Tetragonal Ru4NiAl3 from first principles

Ru4NiAl3 was modelled from Ru4FeAl3 (P4/mmm; itself a constructed crystal) by replacing Fe by Ni.

We optimised the atoms and lattice with plane-wave PBEsol in Quantum ESPRESSO, keeping the symmetry. For comparison we relaxed it with the machine-learned potential MACE-MPA-0.

Computing times, on virtual CPUs of a shared AMD EPYC server
Method | k-points | One run
PBEsol (Quantum ESPRESSO) | 5×5×5 | 2.3 min on 8 CPUs
MACE-MPA-0 | n/a | under 1 s on 1 CPU
PBEsol+DMFT (w2dynamics) | 10×10×8 | not given
One run is the wall time to compute the 16-atom cell from scratch, at fixed geometry with those k-points, plus any analysis of its bands, orbitals and charges, which differs between methods. DMFT's k-points and times are for primitive cells, which can have fewer atoms, and one run covers its bands and all the iterations of its loop.

The properties listed below are for a state with no moment on Ni. The density of states is a broadened average over interpolated bands, and can be 20% or more from the value at the Fermi level itself.

The crystal is tetragonal (P4/mmm). Its 16-atom cell in extended XYZ format, in Å:
16
Lattice="0 -4.1639 -4.1639 0 -4.1639 4.1639 -5.9322 -4.1639 0" pbc="T T T"
Al -2.966 -4.164 0
Al 0 -2.082 -2.082
Al -2.966 -6.246 -2.082
Al -2.966 -8.328 0
Al 0 -2.082 2.082
Al -2.966 -6.246 2.082
Ni 0 0 0
Ni 0 -4.164 0
Ru -4.48 -8.328 -2.082
Ru -1.452 -4.164 2.082
Ru -4.48 -10.41 0
Ru -1.452 -2.082 0
Ru -4.48 -8.328 2.082
Ru -1.452 -4.164 -2.082
Ru -4.48 -6.246 0
Ru -1.452 -6.246 0

Formation energy (eV/atom): PBEsol gives −0.401, MACE-MPA-0 gives −0.418
Volume per atom (Å³): PBEsol gives 12.86, MACE-MPA-0 gives 13.28
Bulk modulus (GPa): MACE-MPA-0 gives 203
Density of states within 0.4 eV of E_F (states/eV per atom): PBEsol gives 0.80

It has no band gap in PBEsol, and the states at the Fermi level are mainly Ru d. Dynamical mean-field theory (PBEsol+DMFT in w2dynamics; U = 8.5 eV and J = 0.93 eV on Ni d; U = 4.7 eV and J = 0.62 eV on Ru d) describes the paramagnet at 600 K. Such results depend on U and J. The paramagnet is a Fermi liquid. It has a mass enhancement of 1.2 and no large unscreened d moment.

At 0 K, MACE-MPA-0 finds no imaginary vibration in a supercell of 64 atoms.